Relaxed crystal structures

Sr2As2O7 (C2/m), relaxed in r2SCAN+rVV10:
{"group": "C2/m", "cell": {"a": 7.368, "b": 9.783, "c": 4.973, "beta": 100.42}, "sites": [["Sr", "4g", 0, 0.3034, 0], ["As", "4i", 0.2211, 0, 0.4159], ["O", "2c", 0, 0, 0.5], ["O", "4i", 0.3675, 0, 0.7129], ["O", "8j", 0.2332, 0.1426, 0.2355]]}

Be2As2O7 (P-31m), relaxed in r2SCAN+rVV10:
{"group": "P-31m", "cell": {"a": 4.687, "c": 6.413}, "sites": [["As", "2d", "1/3", "2/3", 0.5], ["Be", "2e", 0, 0, 0.2218], ["O", "1a", 0, 0, 0], ["O", "6k", 0.3507, 0, 0.3425]]}

Be2As2O7 (P-3), relaxed in r2SCAN+rVV10:
{"group": "P-3", "cell": {"a": 4.922, "c": 7.129}, "sites": [["As", "2c", 0, 0, 0.7412], ["Be", "2d", "1/3", "2/3", 0.82], ["O", "1b", 0, 0, 0.5], ["O", "6g", 0.3036, 0.3416, 0.8064]]}

Be2As2O7 (R-3), relaxed in r2SCAN+rVV10:
{"group": "R-3", "cell": {"a": 4.956, "c": 21.857}, "sites": [["As", "6c", 0, 0, 0.0789], ["Be", "6c", 0, 0, 0.4312], ["O", "3a", 0, 0, 0], ["O", "18f", 0.2996, 0.3428, 0.099]]}

Be2As2O7 (P1), relaxed in r2SCAN+rVV10:
{"group": "P1", "cell": {"a": 4.844, "b": 5.113, "c": 6.881, "alpha": 108.48, "beta": 73.35, "gamma": 125.38}, "sites": [["As", "1a", 0, 0, 0.716], ["As", "1a", 0.1243, -0.0226, 0.2567], ["Be", "1a", 0.3073, 0.7325, 0.8484], ["Be", "1a", 0.8592, 0.2921, 0.1228], ["O", "1a", 0.2826, 0.0988, 0.4914], ["O", "1a", 0.6107, 0.8379, 0.6665], ["O", "1a", 0.1182, 0.3572, 0.8938], ["O", "1a", 1.0091, 0.7501, 0.8146], ["O", "1a", 0.4589, -0.0112, 0.075], ["O", "1a", 1.0159, 0.2323, 0.2663], ["O", "1a", 0.812, 0.5882, 0.2317]]}

Be2As2O7 (Pm), relaxed in r2SCAN+rVV10:
{"group": "Pm", "cell": {"a": 4.314, "b": 2.818, "c": 9.177, "beta": 92.38}, "sites": [["As", "1a", 0, 0, 0], ["As", "1b", 0.687, 0.5, 0.5023], ["Be", "1b", 0.5527, 0.5, 0.1815], ["Be", "1b", 0.4449, 0.5, 0.818], ["O", "1a", 0.7202, 0, 0.1391], ["O", "1a", 0.2803, 0, 0.8619], ["O", "1b", 0.2057, 0.5, 0.0937], ["O", "1b", 0.7935, 0.5, 0.9053], ["O", "1b", 0.4722, 0.5, 0.3507], ["O", "1b", 0.4753, 0.5, 0.6452], ["O", "1a", 0.9328, 0, 0.5073]]}

Be2As2O7 (Imm2), relaxed in r2SCAN+rVV10:
{"group": "Imm2", "cell": {"a": 2.801, "b": 6.629, "c": 13.159}, "sites": [["As", "4d", 0, 0.2519, 0], ["Be", "2a", 0, 0, 0.6681], ["Be", "2b", 0, 0.5, 0.3391], ["O", "2a", 0, 0, 0.0461], ["O", "2b", 0, 0.5, 0.9483], ["O", "2b", 0, 0.5, 0.2266], ["O", "4d", 0, 0.3049, 0.4069], ["O", "4d", 0, 0.1953, 0.5872]]}

Be2As2O7 (Pm), relaxed in r2SCAN+rVV10:
{"group": "Pm", "cell": {"a": 4.839, "b": 2.863, "c": 9.654, "beta": 109.01}, "sites": [["As", "1a", 0.905, 0, 0.157], ["As", "1b", 0.7476, 0.5, 0.5658], ["Be", "1a", 0.3012, 0, 0.9735], ["Be", "1b", 0.3593, 0.5, 0.7461], ["O", "1a", -0.0107, 0, 0.0064], ["O", "1a", 0.5554, 0, 0.1385], ["O", "1b", 0.3247, 0.5, 0.8914], ["O", "1b", 0.0593, 0.5, 0.2661], ["O", "1b", 0.1029, 0.5, 0.5942], ["O", "1b", 0.6565, 0.5, 0.7154], ["O", "1a", 0.6045, 0, 0.4593]]}

Mg2As2O7 (Cm), relaxed in r2SCAN+rVV10:
{"group": "Cm", "cell": {"a": 11.502, "b": 2.923, "c": 9.473, "beta": 124.41}, "sites": [["As", "2a", 0, 0, 0], ["As", "2a", 0.4279, 0, 0.5344], ["Mg", "2a", 0.7698, 0, 0.1508], ["Mg", "2a", 0.2286, 0, 0.845], ["O", "2a", 0.1466, 0, 0.9842], ["O", "2a", 0.8507, 0, 0.0108], ["O", "2a", 0.5871, 0, 0.1548], ["O", "2a", 0.4102, 0, 0.84], ["O", "2a", 0.3762, 0, 0.3321], ["O", "2a", 0.601, 0, 0.6725], ["O", "2a", 0.8568, 0, 0.5614]]}

Be2As2O7 (Cm), relaxed in r2SCAN+rVV10:
{"group": "Cm", "cell": {"a": 11.346, "b": 2.772, "c": 9.569, "beta": 128.33}, "sites": [["As", "2a", 0, 0, 0], ["As", "2a", 0.9155, 0, 0.4902], ["Be", "2a", 0.7823, 0, 0.1153], ["Be", "2a", 0.2156, 0, 0.8796], ["O", "2a", 0.1831, 0, 0.0331], ["O", "2a", 0.8158, 0, 0.9642], ["O", "2a", 0.5717, 0, 0.1598], ["O", "2a", 0.43, 0, 0.8412], ["O", "2a", 0.9165, 0, 0.3192], ["O", "2a", 0.0868, 0, 0.6763], ["O", "2a", 0.3171, 0, 0.4807]]}

Zn2As2O7 (C2/m), relaxed in r2SCAN+rVV10:
{"group": "C2/m", "cell": {"a": 6.634, "b": 8.414, "c": 4.778, "beta": 104.29}, "sites": [["Zn", "4g", 0, 0.3069, 0], ["As", "4i", 0.232, 0, 0.4042], ["O", "2c", 0, 0, 0.5], ["O", "4i", 0.405, 0, 0.7275], ["O", "8j", 0.2329, 0.1666, 0.2129]]}

Be2As2O7 (Cmmm), relaxed in r2SCAN+rVV10:
{"group": "Cmmm", "cell": {"a": 14.038, "b": 5.272, "c": 2.779}, "sites": [["As", "4g", 0.1231, 0, 0], ["Be", "4h", 0.3096, 0, 0.5], ["O", "2a", 0, 0, 0], ["O", "4g", 0.2519, 0, 0], ["O", "8q", 0.125, 0.2347, 0.5]]}
